Relaxed structures from a DFT study of TaF5 adsorbed on Si0.5Ge0.5(100)-(2×1), with one H on each dimer atom

They can include metastable forms and reference structures, such as a clean host or a free molecule. Learned potentials proposed many of the starting structures, and made any amorphous part.

A slab (F5Ge28H24Si28Ta), relaxed in r2SCAN+rVV10 with the first 32 atoms held:
86
Lattice="11.0667 0 0 0 11.0667 0 0 0 32" pbc="T T F"
H 3.598 0.842 5.015
H 9.121 0.841 5.006
H 4.704 1.916 5.021
H 10.257 1.954 5.036
H 0.807 3.582 5.037
H 6.372 3.599 5.017
H 1.93 4.685 5.029
H 7.483 4.721 5.046
H 9.133 6.326 5.044
H 3.584 6.371 5
H 4.724 7.489 5.036
H 10.237 7.505 5.044
H 0.831 9.102 5.049
H 6.342 9.119 5.042
H 1.928 10.234 5.017
H 7.467 10.225 5.018
Ge 2.767 0 5.959
Ge 8.3 0 5.959
Si 0 2.767 5.959
Ge 5.533 2.767 5.959
Ge 2.767 5.533 5.959
Si 8.3 5.533 5.959
Si 0 8.3 5.959
Si 5.533 8.3 5.959
Si 1.383 1.383 7.343
Ge 6.917 1.383 7.343
Si 4.15 4.15 7.343
Ge 9.683 4.15 7.343
Si 1.383 6.917 7.343
Si 6.917 6.917 7.343
Ge 4.15 9.683 7.343
Ge 9.683 9.683 7.343
Si 2.724 2.807 8.677
Si 0.049 5.514 8.705
Ge 5.532 5.533 8.72
Ge 2.753 8.278 8.739
Si 8.259 8.302 8.69
Si 5.551 11.045 8.715
Ge 11.065 0.047 8.76
Ge 8.334 2.741 8.784
Ge 4.118 1.382 9.986
Ge 9.665 6.9 9.992
Si 1.366 4.128 10.139
Si 6.938 4.166 10.056
Si 1.393 9.697 10.053
Si 9.72 1.405 10.226
Ge 4.155 6.915 10.218
Ge 6.907 9.665 10.171
Ge 5.544 2.773 11.358
Si 8.28 5.541 11.362
Ge 11.057 8.322 11.368
Si 2.768 11.049 11.353
Si 0.03 2.775 11.589
Ge 2.715 5.499 11.622
Si 5.533 8.295 11.633
Ge 8.352 11.063 11.627
Si 1.435 1.27 12.814
Si 6.981 6.837 12.841
Si 4.077 9.755 12.83
Ge 6.852 1.445 12.925
Ge 4.247 4.105 12.933
Ge 9.63 4.247 12.87
Ge 1.278 6.988 12.948
Si 9.786 9.617 12.907
Ge 3.316 2.136 14.02
Si 5.039 0.417 14.087
Si 6.073 5.079 14.132
Si 10.494 6.08 14.141
Ge 8.778 7.807 14.106
Ge 2.267 8.873 14.139
Si 0.51 10.586 14.092
Ge 7.783 3.325 14.177
F 0.462 3.094 15.419
H 5.34 0.051 15.501
H 2.96 2.393 15.544
F 2.318 4.926 15.503
H 5.705 5.49 15.516
H 8.351 8.18 15.533
H 0.164 11.012 15.478
H 8.188 2.971 15.615
H 10.77 5.74 15.562
H 2.677 8.533 15.579
Ta 1.728 3.611 16.725
F 1.516 1.919 17.491
F 3.393 3.751 17.561
F 0.685 4.624 17.857

A slab (F5Ge28H24Si28Ta), relaxed in r2SCAN+rVV10 with the first 32 atoms held:
86
Lattice="11.0667 0 0 0 11.0667 0 0 0 32" pbc="T T F"
H 3.598 0.842 5.015
H 9.121 0.841 5.006
H 4.704 1.916 5.021
H 10.257 1.954 5.036
H 0.807 3.582 5.037
H 6.372 3.599 5.017
H 1.93 4.685 5.029
H 7.483 4.721 5.046
H 9.133 6.326 5.044
H 3.584 6.371 5
H 4.724 7.489 5.036
H 10.237 7.505 5.044
H 0.831 9.102 5.049
H 6.342 9.119 5.042
H 1.928 10.234 5.017
H 7.467 10.225 5.018
Ge 2.767 0 5.959
Ge 8.3 0 5.959
Si 0 2.767 5.959
Ge 5.533 2.767 5.959
Ge 2.767 5.533 5.959
Si 8.3 5.533 5.959
Si 0 8.3 5.959
Si 5.533 8.3 5.959
Si 1.383 1.383 7.343
Ge 6.917 1.383 7.343
Si 4.15 4.15 7.343
Ge 9.683 4.15 7.343
Si 1.383 6.917 7.343
Si 6.917 6.917 7.343
Ge 4.15 9.683 7.343
Ge 9.683 9.683 7.343
Si 2.726 2.805 8.676
Si 0.051 5.512 8.704
Ge 5.535 5.536 8.72
Ge 2.754 8.279 8.739
Si 8.258 8.303 8.691
Si 5.548 11.048 8.717
Ge 11.062 0.044 8.759
Ge 8.332 2.739 8.783
Ge 4.118 1.384 9.992
Ge 9.665 6.899 9.988
Si 1.368 4.127 10.135
Si 6.931 4.159 10.055
Si 1.4 9.705 10.053
Si 9.706 1.392 10.226
Ge 4.17 6.929 10.217
Ge 6.905 9.667 10.174
Ge 5.54 2.774 11.368
Si 8.279 5.535 11.354
Ge 11.059 8.326 11.359
Si 2.769 11.054 11.363
Si 0.031 2.753 11.569
Ge 2.742 5.498 11.601
Ge 8.326 11.065 11.647
Si 5.533 8.318 11.652
Si 1.447 1.285 12.816
Ge 9.626 4.212 12.841
Si 6.967 6.819 12.838
Ge 4.23 4.089 12.937
Ge 1.312 6.993 12.915
Si 9.799 9.634 12.907
Si 4.08 9.785 12.86
Ge 6.818 1.44 12.954
Ge 8.861 7.724 13.998
Si 4.957 0.495 14.118
Ge 3.231 2.209 14.125
Si 6.064 5.07 14.133
Si 10.575 6.001 14.105
Ge 2.27 8.876 14.141
Si 0.517 10.594 14.093
Ge 7.777 3.319 14.176
F 6.017 8.644 15.415
H 5.237 0.155 15.538
H 5.716 5.497 15.518
H 10.864 5.655 15.525
H 8.527 7.996 15.522
F 7.859 10.498 15.494
H 0.155 11.008 15.478
H 2.802 2.556 15.559
H 8.199 2.98 15.613
H 2.664 8.521 15.582
Ta 7.283 9.176 16.715
F 7.102 7.475 17.47
F 8.945 9.337 17.555
F 6.228 10.17 17.852

A slab (F5Ge28H24Si28Ta), relaxed in r2SCAN+rVV10 with the first 32 atoms held:
86
Lattice="11.0667 0 0 0 11.0667 0 0 0 32" pbc="T T F"
H 3.598 0.842 5.015
H 9.121 0.841 5.006
H 4.704 1.916 5.021
H 10.257 1.954 5.036
H 0.807 3.582 5.037
H 6.372 3.599 5.017
H 1.93 4.685 5.029
H 7.483 4.721 5.046
H 9.133 6.326 5.044
H 3.584 6.371 5
H 4.724 7.489 5.036
H 10.237 7.505 5.044
H 0.831 9.102 5.049
H 6.342 9.119 5.042
H 1.928 10.234 5.017
H 7.467 10.225 5.018
Ge 2.767 0 5.959
Ge 8.3 0 5.959
Si 0 2.767 5.959
Ge 5.533 2.767 5.959
Ge 2.767 5.533 5.959
Si 8.3 5.533 5.959
Si 0 8.3 5.959
Si 5.533 8.3 5.959
Si 1.383 1.383 7.343
Ge 6.917 1.383 7.343
Si 4.15 4.15 7.343
Ge 9.683 4.15 7.343
Si 1.383 6.917 7.343
Si 6.917 6.917 7.343
Ge 4.15 9.683 7.343
Ge 9.683 9.683 7.343
Si 2.724 2.807 8.674
Si 0.051 5.512 8.702
Ge 5.533 5.534 8.722
Ge 2.753 8.279 8.743
Si 8.258 8.304 8.687
Si 5.55 11.046 8.714
Ge 11.065 0.045 8.761
Ge 8.333 2.74 8.788
Ge 4.115 1.381 9.982
Ge 9.668 6.903 9.982
Si 1.368 4.127 10.134
Si 6.934 4.163 10.06
Si 1.396 9.702 10.059
Si 9.715 1.398 10.231
Ge 4.163 6.92 10.223
Ge 6.906 9.666 10.169
Ge 5.532 2.772 11.359
Si 8.284 5.548 11.351
Ge 11.052 8.324 11.365
Si 2.769 11.057 11.359
Si 0.04 2.763 11.58
Ge 2.726 5.494 11.615
Si 5.536 8.309 11.642
Ge 8.342 11.055 11.637
Si 1.46 1.287 12.827
Ge 9.64 4.246 12.844
Si 6.997 6.846 12.838
Si 4.081 9.778 12.843
Ge 6.82 1.429 12.927
Ge 4.218 4.068 12.94
Ge 1.284 6.986 12.931
Si 9.781 9.605 12.917
Si 4.992 0.458 14.122
Ge 7.777 3.324 14.126
Si 6.065 5.075 14.081
Si 10.524 6.051 14.144
Ge 8.799 7.781 14.132
Ge 2.265 8.875 14.127
Si 0.509 10.591 14.075
Ge 3.257 2.178 14.156
H 5.351 0.043 15.509
H 5.724 5.487 15.476
H 10.866 5.644 15.537
H 0.165 11.003 15.468
H 2.827 2.529 15.587
H 8.188 2.99 15.573
H 8.365 8.155 15.556
H 2.663 8.534 15.571
F 5.687 3.043 17.025
F 8.013 5.339 17.205
Ta 6.801 4.175 17.972
F 5.477 5.507 17.988
F 8.108 2.831 18.097
F 6.699 4.147 19.81
